Relaxed crystal structures

Sr2RuO5 (P4/nmm), relaxed in r2SCAN:
{"group": "P4/nmm", "origin": 2, "cell": {"a": 5.805, "c": 7.037}, "sites": [["Sr", "2a", 0.75, 0.25, 0], ["Sr", "2b", 0.75, 0.25, 0.5], ["Ru", "2c", 0.25, 0.25, 0.2192], ["O", "2c", 0.25, 0.25, 0.9697], ["O", "8j", 0.0258, 0.0258, 0.273]]}

Sr2RuO5 (P4/mcc), relaxed in r2SCAN:
{"group": "P4/mcc", "cell": {"a": 5.629, "c": 7.531}, "sites": [["Sr", "4f", 0, 0.5, 0.25], ["Ru", "2b", 0, 0, 0], ["O", "2a", 0, 0, 0.25], ["O", "8m", 0.2597, 0.2136, 0]]}

Sr2RuO5 (Pnma), relaxed in r2SCAN:
{"group": "Pnma", "cell": {"a": 7.319, "b": 5.619, "c": 11.135}, "sites": [["Sr", "4c", 0.1485, 0.25, 0.4262], ["Sr", "4c", 0.5039, 0.25, 0.7244], ["Ru", "4c", 0.1849, 0.25, 0.0737], ["O", "8d", 0.3108, 0.9893, 0.116], ["O", "4c", 0.306, 0.25, 0.9097], ["O", "4c", 0.0505, 0.25, 0.2176], ["O", "4c", -0.0271, 0.25, 0.9958]]}

Sr2RuO5 (P212121), relaxed in r2SCAN:
{"group": "P2_12_12_1", "cell": {"a": 5.424, "b": 7.248, "c": 11.101}, "sites": [["Sr", "4a", -0.0077, 0.2536, 0.2187], ["Sr", "4a", -0.0034, 0.0887, 0.5824], ["Ru", "4a", -0.0016, 0.5716, 0.567], ["O", "4a", -0.0011, 0.4579, 0.402], ["O", "4a", 0.0287, 0.7126, 0.7099], ["O", "4a", 0.1412, 0.2807, 0.0039], ["O", "4a", 0.2319, 0.051, 0.3844], ["O", "4a", 0.257, 0.5861, 0.1109]]}

Sr2RuO5 (P21/c), relaxed in r2SCAN:
{"group": "P2_1/n", "cell": {"a": 10.958, "b": 7.336, "c": 5.815, "beta": 90.65}, "sites": [["Sr", "4e", 0.0662, 0.6493, 0.2641], ["Sr", "4e", 0.227, -0.0169, 0.7531], ["Ru", "4e", 0.0801, 0.1876, 0.2493], ["O", "4e", 0.997, 0.9805, 0.2387], ["O", "4e", 0.1358, 0.266, 0.524], ["O", "4e", 0.1089, 0.3411, 1.0127], ["O", "4e", 0.2219, 0.0564, 0.1845], ["O", "4e", 0.9189, 0.3179, 0.2979]]}

Sr2RuO5 (C2/m), relaxed in r2SCAN:
{"group": "C2/m", "cell": {"a": 12.254, "b": 5.563, "c": 6.957, "beta": 117.34}, "sites": [["Sr", "4i", 0.3299, 0, 0.7407], ["Sr", "4i", 0.0421, 0, 0.7706], ["Ru", "4i", 0.3137, 0, 0.2328], ["O", "8j", 0.3655, 0.2401, 0.44], ["O", "4i", 0.1478, 0, 0.1883], ["O", "4i", 0.4477, 0, 0.1752], ["O", "4e", 0.25, 0.25, 0]]}

Sr2TeO5 (C2/m), no spin, relaxed in r2SCAN:
{"group": "C2/m", "cell": {"a": 12.434, "b": 5.622, "c": 7.091, "beta": 117.37}, "sites": [["Sr", "4i", 0.3334, 0, 0.7307], ["Sr", "4i", 0.0318, 0, 0.7576], ["Te", "4i", 0.3119, 0, 0.2249], ["O", "8j", 0.3608, 0.2479, 0.4261], ["O", "4i", 0.1481, 0, 0.1859], ["O", "4i", 0.448, 0, 0.1708], ["O", "4e", 0.25, 0.25, 0]]}

Sr2TeO5 (Pnma), no spin, relaxed in r2SCAN:
{"group": "Pnma", "cell": {"a": 7.227, "b": 5.575, "c": 11.018}, "sites": [["Sr", "4c", 0.1653, 0.25, 0.4186], ["Sr", "4c", 0.4844, 0.25, 0.723], ["Te", "4c", 0.1799, 0.25, 0.0633], ["O", "8d", 0.337, -0.0016, 0.1109], ["O", "4c", 0.2756, 0.25, 0.9002], ["O", "4c", 0.0363, 0.25, 0.2047], ["O", "4a", 0, 0, 0]]}

Sr2RuO5 (C2), relaxed in r2SCAN:
{"group": "C2", "cell": {"a": 12.254, "b": 5.563, "c": 6.956, "beta": 117.34}, "sites": [["Sr", "4c", 0.3299, 0.008, 0.7407], ["Sr", "4c", 0.0421, 0.0052, 0.7705], ["Ru", "4c", 0.3137, 1.0059, 0.2328], ["O", "4c", 0.3644, 0.2499, 0.4379], ["O", "4c", 0.3666, 0.7697, 0.4421], ["O", "4c", 0.1479, 1.0073, 0.1883], ["O", "4c", 0.4477, 1.011, 0.1751], ["O", "4c", 0.248, 0.2519, 0.9952]]}

Sr2RuO5 (C2/c), relaxed in r2SCAN:
{"group": "C2/c", "cell": {"a": 12.27, "b": 5.568, "c": 13.942, "beta": 117.4}, "sites": [["Sr", "8f", 0.3303, 0.0124, 0.6191], ["Sr", "8f", 0.0419, 0.0084, 0.6353], ["Ru", "8f", 0.3134, -0.0132, 0.3661], ["O", "8f", 0.3651, 0.2438, 0.4643], ["O", "8f", 0.3652, 0.7645, 0.4748], ["O", "8f", 0.148, 0.0097, 0.3432], ["O", "8f", 0.447, -0.0163, 0.3375], ["O", "8f", 0.2504, 0.2175, 0.2389]]}

Sr2RuO5 (Cmce), relaxed in r2SCAN:
{"group": "Cmce", "cell": {"a": 5.559, "b": 12.241, "c": 12.386}, "sites": [["Sr", "8f", 0, 0.767, 0.1229], ["Sr", "8f", 0, 0.4712, 0.1335], ["Ru", "8f", 0, 0.1189, 0.1335], ["O", "16g", 0.2404, 0.1204, 0.0301], ["O", "8f", 0, 0.2712, 0.1581], ["O", "8f", 0, 0.9679, 0.1602], ["O", "8e", 0.25, 0.1192, 0.25]]}

Sr2SeO5 (C2/m), no spin, relaxed in r2SCAN:
{"group": "C2/m", "cell": {"a": 12.089, "b": 5.468, "c": 6.896, "beta": 115.75}, "sites": [["Sr", "4i", 0.333, 0, 0.7357], ["Sr", "4i", 0.0451, 0, 0.7742], ["Se", "4i", 0.312, 0, 0.2297], ["O", "8j", 0.3574, 0.2357, 0.4151], ["O", "4i", 0.155, 0, 0.198], ["O", "4i", 0.4424, 0, 0.1758], ["O", "4e", 0.25, 0.25, 0]]}

Sr2SeO5 (Pnma), no spin, relaxed in r2SCAN:
{"group": "Pnma", "cell": {"a": 7.023, "b": 5.46, "c": 10.678}, "sites": [["Sr", "4c", 0.1856, 0.25, 0.4194], ["Sr", "4c", 0.4746, 0.25, 0.7095], ["Se", "4c", 0.1885, 0.25, 0.0686], ["O", "8d", 0.3295, 0.0088, 0.1165], ["O", "4c", 0.2819, 0.25, 0.9121], ["O", "4c", 0.0417, 0.25, 0.1992], ["O", "4a", 0, 0, 0]]}

Sr2RuO5 (C2/c), relaxed in HSE06:
{"group": "C2/c", "cell": {"a": 12.18, "b": 5.597, "c": 13.993, "beta": 116.58}, "sites": [["Sr", "8f", 0.3319, 0.0225, 0.6186], ["Sr", "8f", 0.0448, 0.0199, 0.6369], ["Ru", "8f", 0.3118, -0.0232, 0.3659], ["O", "8f", 0.3606, 0.24, 0.459], ["O", "8f", 0.3617, 0.7675, 0.4739], ["O", "8f", 0.1474, 0.0124, 0.3397], ["O", "8f", 0.4428, -0.013, 0.3354], ["O", "8f", 0.2473, 0.2016, 0.2322]]}

Sr2RuO5 (P21/c), relaxed in HSE06:
{"group": "P2_1/n", "cell": {"a": 10.838, "b": 7.361, "c": 5.927, "beta": 90.65}, "sites": [["Sr", "4e", 0.0624, 0.6512, 0.2678], ["Sr", "4e", 0.2286, -0.02, 0.7574], ["Ru", "4e", 0.0832, 0.1911, 0.2506], ["O", "4e", 0.9985, 0.9884, 0.2365], ["O", "4e", 0.1418, 0.2556, 0.522], ["O", "4e", 0.1072, 0.345, 0.02], ["O", "4e", 0.224, 0.0653, 0.1726], ["O", "4e", 0.9242, 0.3229, 0.3095]]}
